Relaxed structures from a DFT study of these cases:
- HfCl4 adsorbed on a full inhibitor layer of acetylacetone (enol) (bound by Hacac + OH* → C5H7O2* + H2O; 2.0 per nm²) on amorphous TiO2 with 4.1 OH per nm²
- the reaction O-H* + HfCl4 → O-HfCl3* + HCl at a full inhibitor layer of acetylacetone (enol) (bound by Hacac + OH* → C5H7O2* + H2O; 2.0 per nm²) on amorphous TiO2 with 4.1 OH per nm²
- the reaction [C5H7O2]* + HfCl4 → Cl* + [C5H7O2]HfCl3* at a full inhibitor layer of acetylacetone (enol) (bound by Hacac + OH* → C5H7O2* + H2O; 2.0 per nm²) on amorphous TiO2 with 4.1 OH per nm²
- HfCl4 adsorbed on a full inhibitor layer of acetylacetone (enol) (bound by Hacac + OH* → C5H7O2* + H2O; 2.0 per nm²), less one molecule per cell, on amorphous TiO2 with 4.1 OH per nm²
- the reaction [C5H7O2]* + HfCl4 → Cl* + [C5H7O2]HfCl3* at a full inhibitor layer of acetylacetone (enol) (bound by Hacac + OH* → C5H7O2* + H2O; 2.0 per nm²), less one molecule per cell, on amorphous TiO2 with 4.1 OH per nm²
- the reaction O-H* + HfCl4 → O-HfCl3* + HCl at a full inhibitor layer of acetylacetone (enol) (bound by Hacac + OH* → C5H7O2* + H2O; 2.0 per nm²), less one molecule per cell, on amorphous TiO2 with 4.1 OH per nm²

They can include metastable forms and reference structures, such as a clean host or a free molecule. Learned potentials proposed many of the starting structures, and made any amorphous part.

A slab (C15Cl4H24HfO78Ti36), relaxed in r2SCAN+rVV10 with the first 47 atoms held:
158
Lattice="13 0 0 -6.5 11.2583 0 0 0 27.5" pbc="T T F"
O 7.145 3.862 6
O -3.152 5.491 6.403
O 4.19 3.112 6.476
O 3.922 0.177 6.751
Ti 8.773 4.061 6.781
O -2.293 8.465 6.923
O 9.6 2.466 7.042
Ti 5.65 3.967 7.069
Ti -2.344 6.75 7.476
Ti 3.905 1.723 7.724
O 5.365 5.664 7.66
Ti -2.189 10.043 7.885
O -0.652 6.258 7.987
Ti 9.406 1.253 8.396
O 8.118 4.448 8.43
O 4.618 8.38 8.356
O 4.009 11.092 8.418
O 5.609 2.754 8.466
O 7.615 0.843 8.588
O 2.293 1.978 8.579
O -0.467 9.516 8.633
O -3.709 9.711 8.83
Ti 5.281 6.845 9.042
O 4.681 0.531 9.054
O -3.212 6.684 9.059
O 7.301 7.459 9.077
O 1.489 4.777 9.332
O 6.505 10.214 9.357
Ti 4.756 9.804 9.48
Ti 6.247 1.338 9.596
Ti 8.244 5.801 9.605
Ti 0.101 5.889 9.558
Ti -5.105 9.102 9.731
O 9.809 2.031 9.945
O 3.756 6.204 9.909
Ti 1.299 1.832 10.098
Ti 0.307 9.35 10.187
O 2.165 9.78 10.227
O -0.526 1.768 10.281
O 6.402 5.481 10.282
O 0.693 7.411 10.531
Ti 2.87 4.807 10.566
O -1.097 5.112 10.661
O 4.293 3.589 10.766
O 5.373 8.192 10.752
O -0.17 11.157 10.923
O 1.778 0.325 10.963
O 6.797 2.558 11.125
Ti 10.984 1.437 11.211
O 8.894 5.05 11.164
O -1.382 8.987 11.24
O 1.801 3.096 11.33
O 4.387 10.742 11.256
Ti 5.808 4.236 11.425
O -4.419 8.794 11.464
Ti -2.455 4.978 11.837
Ti 2.687 10.121 11.959
O 10.696 3.087 12.146
O 1.918 5.518 12.095
O 8.842 0.745 12.195
O 4.612 5.565 12.261
Ti 1.488 7.301 12.297
Ti 5.029 7.494 12.342
O 3.104 8.126 12.284
Ti -2.8 8.623 12.307
O 0.938 9.348 12.411
O -2.441 6.797 12.502
Ti 2.172 0.097 12.737
Ti 7.543 1.858 12.728
Ti -0.703 10.428 12.669
O -2.652 10.646 12.733
O 6.779 6.92 12.945
O 11.83 1.219 13.168
Ti 1.812 3.42 13.202
O 5.541 9.015 13.278
O 6.188 3.921 13.357
O 2.159 1.684 13.541
O 6.421 0.683 13.552
O -5.551 10.379 13.662
O -2.243 4.789 13.794
Ti 7.326 8.359 13.83
Ti -1.521 3.017 13.897
O 0.507 6.873 13.899
O -1.14 9.071 13.904
Ti 5.37 10.781 13.95
O 0.189 3.664 13.953
H 0.305 5.934 14.041
O -3.791 8.225 14.019
O 3.509 10.363 13.985
O 8.365 2.774 14.131
Ti 4.656 5.037 14.071
O 3.147 4.087 14.244
Ti -2.945 6.501 14.39
O 4.315 6.828 14.37
H 7.494 0.401 14.947
Ti 7.366 4.354 14.956
O 8.514 5.707 14.967
O 1.44 8.952 15.182
Ti -0.343 8.198 15.329
O 10.721 2.533 15.498
O 8.242 0.439 15.584
O 5.826 5.183 15.559
O -1.716 6.953 15.563
O 6.687 8.246 15.585
Ti 2.779 9.885 15.673
O 5.644 10.861 15.684
Ti 8.971 2.147 15.981
Ti 4.985 7.201 16.083
O 4.07 8.674 16.316
Cl 2.032 0.456 16.509
O 7.811 3.427 16.479
O -0.856 9.565 16.585
Hf 7.059 9.898 16.824
H -1.251 2.645 16.862
H 3.219 3.23 16.902
O 3.676 5.969 16.924
O 0.41 7.244 16.977
H 1.924 4.252 17.471
O 2.501 10.287 17.606
O 9.418 1.644 17.737
C 2.921 3.895 17.722
Cl -4.102 8.56 17.658
C 3.89 5.023 17.763
O 5.924 6.998 17.816
Cl -0.484 2.826 17.921
C -0.9 9.624 17.871
H 5.725 0.466 18.027
H -2.413 11.082 18.075
C 0.132 7.422 18.199
C -1.392 10.914 18.427
H 2.905 3.311 18.641
C 4.967 5.027 18.654
C 5.915 6.051 18.676
C -0.503 8.576 18.688
H 3.135 8.185 18.797
C 2.755 10.276 18.839
H 0.027 5.42 18.867
Cl 6.012 10.235 18.894
C 9.377 1.47 19.013
H 1.617 6.145 19.023
C 0.55 6.339 19.143
H 7.956 6.008 19.2
H 5.044 4.227 19.376
H 8.577 3.352 19.522
C 2.913 8.959 19.53
H -1.366 10.928 19.514
C 9.332 0.214 19.585
H 10.33 3.263 19.602
C 6.992 6.111 19.706
C 9.412 2.717 19.829
H -0.644 8.677 19.755
H 1.973 8.711 20.031
H 0.333 6.586 20.18
H 6.997 7.104 20.16
H 3.699 9.006 20.283
H 6.881 5.343 20.468
H 9.424 0.141 20.66
H 9.352 2.512 20.896

A slab (C15Cl3H23HfO78Ti36), relaxed in r2SCAN+rVV10 with the first 47 atoms held:
156
Lattice="13 0 0 -6.5 11.2583 0 0 0 27.5" pbc="T T F"
O 7.145 3.862 6
O -3.152 5.491 6.403
O 4.19 3.112 6.476
O 3.922 0.177 6.751
Ti 8.773 4.061 6.781
O -2.293 8.465 6.923
O 9.6 2.466 7.042
Ti 5.65 3.967 7.069
Ti -2.344 6.75 7.476
Ti 3.905 1.723 7.724
O 5.365 5.664 7.66
Ti -2.189 10.043 7.885
O -0.652 6.258 7.987
Ti 9.406 1.253 8.396
O 8.118 4.448 8.43
O 4.618 8.38 8.356
O 4.009 11.092 8.418
O 5.609 2.754 8.466
O 7.615 0.843 8.588
O 2.293 1.978 8.579
O -0.467 9.516 8.633
O -3.709 9.711 8.83
Ti 5.281 6.845 9.042
O 4.681 0.531 9.054
O -3.212 6.684 9.059
O 7.301 7.459 9.077
O 1.489 4.777 9.332
O 6.505 10.214 9.357
Ti 4.756 9.804 9.48
Ti 6.247 1.338 9.596
Ti 8.244 5.801 9.605
Ti 0.101 5.889 9.558
Ti -5.105 9.102 9.731
O 9.809 2.031 9.945
O 3.756 6.204 9.909
Ti 1.299 1.832 10.098
Ti 0.307 9.35 10.187
O 2.165 9.78 10.227
O -0.526 1.768 10.281
O 6.402 5.481 10.282
O 0.693 7.411 10.531
Ti 2.87 4.807 10.566
O -1.097 5.112 10.661
O 4.293 3.589 10.766
O 5.373 8.192 10.752
O -0.17 11.157 10.923
O 1.778 0.325 10.963
O 6.794 2.556 11.126
Ti 10.985 1.439 11.211
O 8.893 5.046 11.161
O -1.386 8.99 11.235
O 1.801 3.096 11.33
O 4.386 10.743 11.255
Ti 5.809 4.236 11.425
O -4.429 8.813 11.474
Ti -2.455 4.972 11.834
Ti 2.685 10.126 11.959
O 1.925 5.517 12.097
O 8.839 0.746 12.198
O 10.692 3.083 12.152
O 4.618 5.571 12.263
Ti 1.495 7.302 12.294
Ti 5.037 7.497 12.343
O 3.109 8.125 12.286
Ti -2.803 8.624 12.304
O 0.937 9.347 12.41
O -2.451 6.798 12.488
Ti 2.169 0.091 12.742
Ti 7.537 1.859 12.733
Ti -0.704 10.43 12.665
O -2.652 10.648 12.736
O 6.783 6.927 12.951
O 11.858 1.217 13.151
Ti 1.833 3.42 13.202
O 5.567 9.035 13.254
O 6.192 3.924 13.356
O 2.188 1.679 13.537
O 6.42 0.677 13.556
O -5.529 10.391 13.736
O -2.212 4.8 13.786
Ti 7.332 8.364 13.842
Ti -1.496 3.018 13.895
O 0.516 6.871 13.899
O -1.142 9.061 13.894
Ti 5.358 10.786 13.936
O 0.223 3.67 13.959
H 0.309 5.931 14.032
O -3.786 8.224 14.017
O 3.505 10.351 13.971
O 8.345 2.768 14.141
Ti 4.674 5.038 14.073
O 3.166 4.09 14.25
Ti -2.936 6.499 14.38
O 4.339 6.838 14.376
H 7.522 0.408 14.957
Ti 7.381 4.347 14.97
O 8.521 5.708 14.952
O 1.449 8.95 15.183
Ti -0.339 8.199 15.314
O 10.72 2.534 15.447
O 8.273 0.443 15.588
O 5.833 5.168 15.567
O -1.71 6.957 15.56
O 6.672 8.264 15.59
Ti 2.785 9.887 15.674
O 5.58 10.869 15.683
Ti 9.02 2.153 15.984
Ti 4.988 7.208 16.09
O 4.064 8.674 16.343
O 7.876 3.449 16.497
Cl 1.853 0.663 16.632
O -0.843 9.596 16.552
Hf 7.035 9.958 16.787
H 3.075 3.257 16.883
O 3.642 5.983 16.907
O 0.39 7.261 16.994
H 1.824 4.344 17.438
Cl -4.048 8.684 17.529
O 2.467 10.284 17.613
O 9.514 1.633 17.733
C 2.801 3.938 17.696
C 3.823 5.022 17.732
O 5.938 6.916 17.802
C -0.912 9.669 17.833
H 5.78 0.502 18.007
H -2.383 11.181 17.956
C 0.076 7.454 18.204
C -1.391 10.974 18.365
H 2.759 3.36 18.618
C 4.923 4.953 18.595
C 5.921 5.927 18.611
C -0.552 8.62 18.671
H 3.065 8.153 18.778
C 2.776 10.256 18.833
H -0.07 5.451 18.869
Cl 6.021 10.146 18.891
C 9.622 1.43 18.996
H 7.981 5.769 19.005
H 1.516 6.168 19.1
C 0.445 6.366 19.168
H 4.987 4.126 19.287
H 10.951 2.995 19.5
C 2.875 8.929 19.518
H -1.427 10.987 19.453
C 9.492 0.181 19.573
H 9.253 3.435 19.58
C 7.056 5.88 19.579
H -0.721 8.731 19.732
C 9.965 2.638 19.806
H 1.92 8.719 20.01
H 7.13 6.839 20.095
H 0.18 6.612 20.195
H 6.959 5.067 20.295
H 3.658 8.934 20.274
H 9.687 0.09 20.632
H 9.971 2.432 20.874

A slab (C15H24O78Ti36), relaxed in r2SCAN+rVV10 with the first 47 atoms held:
153
Lattice="13 0 0 -6.5 11.2583 0 0 0 27.5" pbc="T T F"
O 7.145 3.862 6
O -3.152 5.491 6.403
O 4.19 3.112 6.476
O 3.922 0.177 6.751
Ti 8.773 4.061 6.781
O -2.293 8.465 6.923
O 9.6 2.466 7.042
Ti 5.65 3.967 7.069
Ti -2.344 6.75 7.476
Ti 3.905 1.723 7.724
O 5.365 5.664 7.66
Ti -2.189 10.043 7.885
O -0.652 6.258 7.987
Ti 9.406 1.253 8.396
O 8.118 4.448 8.43
O 4.618 8.38 8.356
O 4.009 11.092 8.418
O 5.609 2.754 8.466
O 7.615 0.843 8.588
O 2.293 1.978 8.579
O -0.467 9.516 8.633
O -3.709 9.711 8.83
Ti 5.281 6.845 9.042
O 4.681 0.531 9.054
O -3.212 6.684 9.059
O 7.301 7.459 9.077
O 1.489 4.777 9.332
O 6.505 10.214 9.357
Ti 4.756 9.804 9.48
Ti 6.247 1.338 9.596
Ti 8.244 5.801 9.605
Ti 0.101 5.889 9.558
Ti -5.105 9.102 9.731
O 9.809 2.031 9.945
O 3.756 6.204 9.909
Ti 1.299 1.832 10.098
Ti 0.307 9.35 10.187
O 2.165 9.78 10.227
O -0.526 1.768 10.281
O 6.402 5.481 10.282
O 0.693 7.411 10.531
Ti 2.87 4.807 10.566
O -1.097 5.112 10.661
O 4.293 3.589 10.766
O 5.373 8.192 10.752
O -0.17 11.157 10.923
O 1.778 0.325 10.963
O 6.792 2.561 11.131
Ti 10.986 1.425 11.194
O 8.903 5.045 11.16
O 1.8 3.085 11.345
O -1.39 8.979 11.251
O 4.39 10.731 11.256
Ti 5.804 4.241 11.435
O -4.376 8.798 11.445
Ti -2.45 4.965 11.841
Ti 2.68 10.126 11.945
O 10.696 3.067 12.138
O 1.925 5.53 12.092
O 8.838 0.742 12.179
O 4.626 5.591 12.272
Ti 1.512 7.309 12.295
O 3.114 8.145 12.283
Ti -2.8 8.594 12.337
Ti 5.067 7.503 12.358
O 0.934 9.351 12.411
O -2.453 6.768 12.535
Ti 2.172 0.077 12.735
Ti 7.55 1.862 12.738
Ti -0.709 10.428 12.655
O -2.657 10.631 12.759
O 6.776 6.948 13.005
O 11.94 1.196 13.071
Ti 1.842 3.38 13.219
O 5.535 9.054 13.3
O 6.182 3.93 13.367
O 6.403 0.682 13.544
O 2.198 1.645 13.588
O -5.537 10.371 13.693
O -2.193 4.763 13.805
Ti -1.492 2.993 13.864
O 0.577 6.91 13.946
O -1.159 9.041 13.887
Ti 5.437 10.81 13.885
O 0.243 3.627 13.995
Ti 7.289 8.354 14
O 3.51 10.432 13.977
O 8.375 2.746 14.132
Ti 4.658 5.084 14.1
H 0.359 5.973 14.075
O -3.814 8.155 14.073
O 3.17 4.086 14.242
Ti -2.952 6.446 14.436
O 4.301 6.889 14.38
H 7.346 0.461 15.001
Ti 7.319 4.278 14.991
O 8.58 5.566 15.08
O 1.398 9.088 15.206
O 10.705 2.317 15.308
Ti -0.339 8.224 15.304
O 5.8 5.169 15.575
O -1.675 6.936 15.573
O 6.549 8.101 15.623
Ti 2.776 10.052 15.608
O 8.079 0.449 15.657
O 5.66 10.954 15.673
Ti 9.016 2.097 16.036
H 6.048 10.139 16.038
Ti 4.887 7.327 16.103
O 7.58 3.173 16.418
O 3.901 8.802 16.425
O -0.924 9.702 16.482
H 2.359 3.428 16.604
O 3.393 6.01 16.663
H 5.913 1.015 17.108
O 0.451 7.479 17.087
O 9.819 0.432 17.195
H 1.32 4.714 17.195
C 2.212 4.131 17.43
C 3.399 5.04 17.481
C -0.343 10.203 17.506
O 9.791 3.13 17.571
C 5.691 0.306 17.91
O 5.606 6.793 17.871
H 4.606 0.291 18.035
H -1.198 4.775 17.973
C 10.719 0.47 18.123
C 0.904 8.156 18.052
H 5.337 9.908 18.13
C 0.634 9.528 18.238
C 10.826 2.924 18.276
H 2.079 3.566 18.352
C 4.455 4.799 18.372
C 5.522 5.681 18.506
C 11.295 1.647 18.589
H 2.783 7.431 18.692
H 6.167 0.65 18.826
C -1.51 4.151 18.816
H 7.498 5.031 18.767
C 4.621 10.438 18.76
H 3.757 9.78 18.85
H 4.431 3.911 18.988
C 1.754 7.445 19.062
H 1.043 10.017 19.112
H 1.428 6.41 19.161
H 12.098 1.559 19.307
H -0.65 3.919 19.44
H -2.235 4.738 19.383
C 6.672 5.364 19.405
H 5.071 10.612 19.735
H 7 6.262 19.93
H 1.737 7.941 20.032
H 6.439 4.57 20.112

A slab (C15Cl4H24HfO78Ti36), relaxed in r2SCAN+rVV10 with the first 47 atoms held:
158
Lattice="13 0 0 -6.5 11.2583 0 0 0 27.5" pbc="T T F"
O 7.145 3.862 6
O -3.152 5.491 6.403
O 4.19 3.112 6.476
O 3.922 0.177 6.751
Ti 8.773 4.061 6.781
O -2.293 8.465 6.923
O 9.6 2.466 7.042
Ti 5.65 3.967 7.069
Ti -2.344 6.75 7.476
Ti 3.905 1.723 7.724
O 5.365 5.664 7.66
Ti -2.189 10.043 7.885
O -0.652 6.258 7.987
Ti 9.406 1.253 8.396
O 8.118 4.448 8.43
O 4.618 8.38 8.356
O 4.009 11.092 8.418
O 5.609 2.754 8.466
O 7.615 0.843 8.588
O 2.293 1.978 8.579
O -0.467 9.516 8.633
O -3.709 9.711 8.83
Ti 5.281 6.845 9.042
O 4.681 0.531 9.054
O -3.212 6.684 9.059
O 7.301 7.459 9.077
O 1.489 4.777 9.332
O 6.505 10.214 9.357
Ti 4.756 9.804 9.48
Ti 6.247 1.338 9.596
Ti 8.244 5.801 9.605
Ti 0.101 5.889 9.558
Ti -5.105 9.102 9.731
O 9.809 2.031 9.945
O 3.756 6.204 9.909
Ti 1.299 1.832 10.098
Ti 0.307 9.35 10.187
O 2.165 9.78 10.227
O -0.526 1.768 10.281
O 6.402 5.481 10.282
O 0.693 7.411 10.531
Ti 2.87 4.807 10.566
O -1.097 5.112 10.661
O 4.293 3.589 10.766
O 5.373 8.192 10.752
O -0.17 11.157 10.923
O 1.778 0.325 10.963
Ti 10.993 1.412 11.196
O 6.78 2.547 11.159
O 8.872 5.03 11.159
O -1.39 8.989 11.224
O 1.81 3.085 11.345
O 4.371 10.722 11.263
Ti 5.802 4.255 11.433
O -4.37 8.814 11.436
Ti -2.466 4.961 11.811
Ti 2.671 10.093 11.921
O 10.687 3.063 12.113
O 1.952 5.544 12.088
O 8.832 0.715 12.222
O 4.669 5.605 12.294
Ti 1.514 7.313 12.31
O 3.118 8.184 12.334
Ti -2.794 8.6 12.321
Ti 5.109 7.55 12.4
O 0.933 9.344 12.404
O -2.464 6.771 12.482
Ti 2.178 0.082 12.74
Ti 7.532 1.813 12.745
Ti -0.718 10.414 12.656
O -2.644 10.648 12.741
O 6.816 7.023 12.971
O 11.919 1.204 13.067
Ti 1.871 3.371 13.211
O 6.236 3.966 13.377
O 5.532 9.113 13.376
O 6.389 0.669 13.56
O 2.181 1.647 13.624
O -2.189 4.764 13.743
O -5.436 10.359 13.747
Ti -1.43 3.003 13.801
O -1.167 9.003 13.829
O 0.574 6.904 13.935
O 0.263 3.687 13.955
H 0.336 5.967 14.039
Ti 7.322 8.403 14.028
Ti 5.313 10.855 14.035
Ti 4.658 5.124 14.13
O -3.787 8.151 14.061
O 8.342 2.67 14.228
O 3.201 4.081 14.212
O 3.55 10.658 14.339
Ti -2.941 6.441 14.376
O 4.371 6.902 14.368
Ti 7.306 4.304 14.944
O 8.573 5.531 15.019
H 7.296 0.49 15.201
O 10.761 2.476 15.318
Ti -0.383 8.248 15.327
O 1.326 9.056 15.274
O -1.684 6.867 15.519
O 5.851 5.158 15.624
O 6.681 7.983 15.649
O 12.51 0.017 15.676
H -6.028 11.191 15.664
O 8.048 0.505 15.826
Ti 9.118 2.08 15.932
Ti 2.629 9.984 15.982
Ti 4.993 7.352 16.127
O 4.036 8.834 16.258
O -1.3 9.646 16.332
O 7.623 3.226 16.534
O 3.482 5.985 16.531
H 2.269 3.743 16.776
O 10.156 0.582 16.996
H 1.043 4.976 17.034
H -3.51 10.799 17.068
O 0.106 7.56 17.193
C 1.929 4.509 17.476
C -1.774 9.68 17.528
O 9.708 3.131 17.639
C 3.001 5.543 17.616
H 4.341 0.502 17.655
C 11.147 0.687 17.783
H 5.136 9.861 17.788
C -2.699 10.821 17.8
H -1.584 5.135 17.951
O 5.278 7.183 18.056
C 11.652 1.947 18.199
C 10.924 3.094 18.168
Cl 1.959 9.859 18.237
C -0.413 7.817 18.318
H 1.671 4.053 18.431
C 5.221 10.735 18.423
Hf 7.771 3.726 18.469
C -1.431 8.768 18.509
H -0.397 1.961 18.711
C -1.596 4.373 18.739
Cl 8.186 5.99 18.713
H 6.254 10.911 18.717
H -3.105 10.79 18.809
Cl 5.494 3.336 18.871
C 3.437 5.97 18.877
C 4.557 6.77 19.037
H -0.601 4.26 19.158
H 0.575 6.164 19.24
H 4.625 10.555 19.325
H -2.278 4.726 19.516
C 0.157 7.127 19.517
H -1.837 8.896 19.502
H 2.949 5.585 19.761
H 0.977 7.749 19.886
H -0.583 7.017 20.309
Cl 8.563 2.59 20.377
C 5.027 7.18 20.394
H 6.08 6.92 20.507
H 4.952 8.268 20.476
H 4.441 6.721 21.187

A slab (C10Cl4H18HfO77Ti36), relaxed in r2SCAN+rVV10 with the first 47 atoms held:
146
Lattice="13 0 0 -6.5 11.2583 0 0 0 27.5" pbc="T T F"
O 7.145 3.862 6
O -3.152 5.491 6.403
O 4.19 3.112 6.476
O 3.922 0.177 6.751
Ti 8.773 4.061 6.781
O -2.293 8.465 6.923
O 9.6 2.466 7.042
Ti 5.65 3.967 7.069
Ti -2.344 6.75 7.476
Ti 3.905 1.723 7.724
O 5.365 5.664 7.66
Ti -2.189 10.043 7.885
O -0.652 6.258 7.987
Ti 9.406 1.253 8.396
O 8.118 4.448 8.43
O 4.618 8.38 8.356
O 4.009 11.092 8.418
O 5.609 2.754 8.466
O 7.615 0.843 8.588
O 2.293 1.978 8.579
O -0.467 9.516 8.633
O -3.709 9.711 8.83
Ti 5.281 6.845 9.042
O 4.681 0.531 9.054
O -3.212 6.684 9.059
O 7.301 7.459 9.077
O 1.489 4.777 9.332
O 6.505 10.214 9.357
Ti 4.756 9.804 9.48
Ti 6.247 1.338 9.596
Ti 8.244 5.801 9.605
Ti 0.101 5.889 9.558
Ti -5.105 9.102 9.731
O 9.809 2.031 9.945
O 3.756 6.204 9.909
Ti 1.299 1.832 10.098
Ti 0.307 9.35 10.187
O 2.165 9.78 10.227
O -0.526 1.768 10.281
O 6.402 5.481 10.282
O 0.693 7.411 10.531
Ti 2.87 4.807 10.566
O -1.097 5.112 10.661
O 4.293 3.589 10.766
O 5.373 8.192 10.752
O -0.17 11.157 10.923
O 1.778 0.325 10.963
O 6.798 2.561 11.12
Ti 10.987 1.426 11.19
O 8.913 5.043 11.159
O -1.396 8.979 11.239
O 1.818 3.086 11.334
O 4.387 10.735 11.261
Ti 5.805 4.242 11.441
O -4.386 8.8 11.451
Ti -2.446 4.97 11.847
Ti 2.667 10.113 11.934
O 1.93 5.529 12.09
O 8.811 0.725 12.181
O 10.701 3.068 12.153
O 4.635 5.582 12.297
Ti 1.5 7.304 12.304
O 3.106 8.154 12.313
Ti -2.797 8.591 12.336
Ti 5.064 7.499 12.357
O 0.927 9.351 12.396
O -2.439 6.76 12.545
Ti 2.171 0.092 12.738
Ti 7.539 1.864 12.734
Ti -0.724 10.427 12.651
O -2.67 10.636 12.737
O 6.765 6.958 12.981
O 11.923 1.191 13.055
Ti 1.861 3.397 13.207
O 5.532 9.08 13.261
O 6.247 3.909 13.352
O 6.362 0.713 13.519
O 2.229 1.665 13.569
O -5.556 10.417 13.73
O -2.221 4.745 13.835
Ti 5.434 10.826 13.848
Ti -1.521 3.024 13.888
O 0.203 3.603 13.877
O 0.539 6.894 13.92
O -1.173 9.057 13.868
Ti 7.294 8.377 13.967
O 3.556 10.503 14.039
O 8.464 2.691 14.144
Ti 4.664 5.121 14.141
H 0.342 5.958 14.086
O -3.81 8.169 14.059
O 3.161 4.127 14.245
Ti -2.962 6.468 14.449
O 4.314 6.891 14.439
H 7.165 0.423 15.029
Ti 7.339 4.272 14.969
O 8.583 5.564 15.084
O 1.379 9.065 15.139
Ti -0.342 8.233 15.314
O 10.782 2.211 15.411
O 5.858 5.138 15.572
O -1.697 6.956 15.568
O 6.578 8.11 15.557
Ti 2.742 10.038 15.612
O 7.922 0.403 15.656
O 5.773 11.21 15.686
Ti 8.895 2.004 15.981
H 6.643 10.861 15.963
Ti 4.932 7.409 16.182
O 7.552 3.12 16.39
O 3.878 8.836 16.437
O -0.9 9.669 16.507
H 3.324 3.315 16.774
O 9.94 0.33 16.899
O 3.767 5.964 16.926
O 0.494 7.461 17.013
Cl -0.324 3.791 17.142
H 5.719 0.936 17.189
Hf 11.902 1.513 17.167
Cl 1.295 0.963 17.329
C -0.304 10.153 17.538
C 3.168 3.832 17.727
H 2.115 4.115 17.726
H 9.723 0.155 17.828
C 4.043 5.029 17.764
O 5.856 7.192 17.905
C 5.685 0.216 18.009
C 0.963 8.098 17.995
Cl 9.771 2.851 18.087
C 0.71 9.477 18.211
H 4.635 0.105 18.29
H 3.369 3.141 18.542
C 5.104 5.108 18.667
C 5.945 6.215 18.727
H 1.658 6.278 18.845
H 6.253 0.6 18.855
H 2.835 7.607 18.852
C 1.781 7.347 18.995
H 1.121 9.931 19.104
Cl 11.678 0.446 19.306
H 7.985 6.242 19.252
H 5.252 4.299 19.367
C 7.018 6.332 19.755
H 1.506 7.626 20.013
H 6.985 7.324 20.207
H 6.943 5.562 20.52

A slab (C10Cl4H18HfO77Ti36), relaxed in r2SCAN+rVV10 with the first 47 atoms held:
146
Lattice="13 0 0 -6.5 11.2583 0 0 0 27.5" pbc="T T F"
O 7.145 3.862 6
O -3.152 5.491 6.403
O 4.19 3.112 6.476
O 3.922 0.177 6.751
Ti 8.773 4.061 6.781
O -2.293 8.465 6.923
O 9.6 2.466 7.042
Ti 5.65 3.967 7.069
Ti -2.344 6.75 7.476
Ti 3.905 1.723 7.724
O 5.365 5.664 7.66
Ti -2.189 10.043 7.885
O -0.652 6.258 7.987
Ti 9.406 1.253 8.396
O 8.118 4.448 8.43
O 4.618 8.38 8.356
O 4.009 11.092 8.418
O 5.609 2.754 8.466
O 7.615 0.843 8.588
O 2.293 1.978 8.579
O -0.467 9.516 8.633
O -3.709 9.711 8.83
Ti 5.281 6.845 9.042
O 4.681 0.531 9.054
O -3.212 6.684 9.059
O 7.301 7.459 9.077
O 1.489 4.777 9.332
O 6.505 10.214 9.357
Ti 4.756 9.804 9.48
Ti 6.247 1.338 9.596
Ti 8.244 5.801 9.605
Ti 0.101 5.889 9.558
Ti -5.105 9.102 9.731
O 9.809 2.031 9.945
O 3.756 6.204 9.909
Ti 1.299 1.832 10.098
Ti 0.307 9.35 10.187
O 2.165 9.78 10.227
O -0.526 1.768 10.281
O 6.402 5.481 10.282
O 0.693 7.411 10.531
Ti 2.87 4.807 10.566
O -1.097 5.112 10.661
O 4.293 3.589 10.766
O 5.373 8.192 10.752
O -0.17 11.157 10.923
O 1.778 0.325 10.963
O 6.782 2.566 11.086
Ti 10.99 1.432 11.198
O 8.893 5.031 11.151
O -1.418 8.986 11.229
O 1.806 3.081 11.348
O 4.393 10.728 11.28
Ti 5.808 4.249 11.433
O -4.39 8.788 11.429
Ti -2.459 4.95 11.831
Ti 2.67 10.12 11.942
O 1.971 5.525 12.097
O 8.769 0.707 12.153
O 10.675 3.06 12.154
O 4.71 5.605 12.334
Ti 1.515 7.304 12.301
O 3.128 8.144 12.35
Ti -2.826 8.587 12.329
Ti 5.076 7.526 12.38
O 0.925 9.329 12.388
O -2.492 6.766 12.523
Ti -0.751 10.369 12.642
Ti 2.151 0.079 12.731
Ti 7.44 1.793 12.677
O -2.699 10.616 12.746
O 6.817 7.034 13.026
O 11.936 1.224 13.06
Ti 1.878 3.383 13.219
O 6.248 3.859 13.345
O 6.261 0.685 13.495
O 5.462 9.001 13.48
O 2.179 1.64 13.599
O -5.602 10.346 13.619
O -2.16 4.777 13.773
O -1.206 9.008 13.841
Ti -1.453 3.023 13.877
O 0.562 6.875 13.902
Ti 5.421 10.844 13.896
O 0.281 3.665 13.972
H 0.293 5.947 14.006
O 3.5 10.536 14.02
O 8.328 2.576 14.127
O -3.849 8.166 14.076
Ti 7.271 8.379 14.083
O 3.239 4.056 14.24
Ti 4.769 4.975 14.152
Ti -2.968 6.446 14.406
O 4.43 6.788 14.511
O 8.475 5.504 14.767
H 7.096 0.376 14.971
Ti 7.417 4.136 15.039
O 1.33 9.047 15.123
Ti -0.356 8.205 15.306
O 10.751 2.457 15.369
O -1.641 6.859 15.488
O 7.84 0.374 15.606
Ti 2.67 10.078 15.592
O 5.769 11.201 15.613
O 5.843 4.835 15.667
Ti 9.048 1.891 15.805
O 6.623 8.082 15.848
H 6.62 11.018 16.055
Ti 4.813 7.371 16.184
O 3.811 8.796 16.364
O -1.007 9.652 16.433
O 8.118 3.207 16.537
Cl -4.352 10.319 16.641
O 9.804 0.341 16.823
H 2.864 3.427 16.811
O 3.594 6.041 16.937
H 10.767 0.294 16.951
H 5.239 0.846 16.966
O 0.436 7.51 17.066
C -0.445 10.202 17.448
H 1.664 4.495 17.504
Cl 9.034 6.701 17.465
C 2.636 4.038 17.692
C 3.683 5.093 17.787
Hf 7.529 8.542 17.789
C 5.498 0.268 17.853
O 5.89 6.936 17.988
C 0.871 8.218 18.023
C 0.568 9.585 18.176
H 4.572 0.093 18.411
H 6.194 0.824 18.479
H 2.604 3.396 18.569
Cl 5.683 9.888 18.572
C 4.693 5.044 18.749
C 5.719 5.973 18.85
H 2.773 7.812 18.856
H 1.609 6.478 19.015
H 0.979 10.107 19.03
C 1.727 7.558 19.059
H 4.665 4.249 19.48
H 7.689 5.73 19.583
Cl -4.414 8.888 19.903
C 6.682 5.898 19.977
H 1.489 7.922 20.057
H 6.713 6.855 20.503
H 6.421 5.104 20.671
